Relaxed surfaces of Ni4IrN (Cmmm)

Miller indices refer to the conventional cell with roughly a = 3.8 Å, b = 18.5 Å, c = 3.7 Å. A slab's termination, or an adsorbate's site, needn't be the most stable one. Unless it was free, the lattice is the bulk crystal's, which may come from another functional.

A (010) slab (4 Ir, 4 N and 16 Ni atoms), relaxed in r2SCAN:
24
Lattice="3.6532 0 0 0 3.7829 0 0 0 31.2649" pbc="T T F"
N 1.827 1.891 7.213
Ni 0 1.891 7.398
Ni 1.827 0 7.465
Ir 1.827 1.891 9.237
Ni 0 0 9.324
Ni 0 1.891 10.945
Ni 1.827 0 10.962
Ni 0 0 12.625
Ir 1.827 1.891 12.621
Ni 1.827 0 14.493
N 1.827 1.891 14.578
Ni 0 1.891 14.741
Ni 0 0 16.524
N 1.827 0 16.687
Ni 1.827 1.891 16.772
Ir 1.827 0 18.644
Ni 0 1.891 18.64
Ni 0 0 20.32
Ni 1.827 1.891 20.303
Ni 0 1.891 21.941
Ir 1.827 0 22.028
Ni 1.827 1.891 23.8
Ni 0 0 23.867
N 1.827 0 24.052
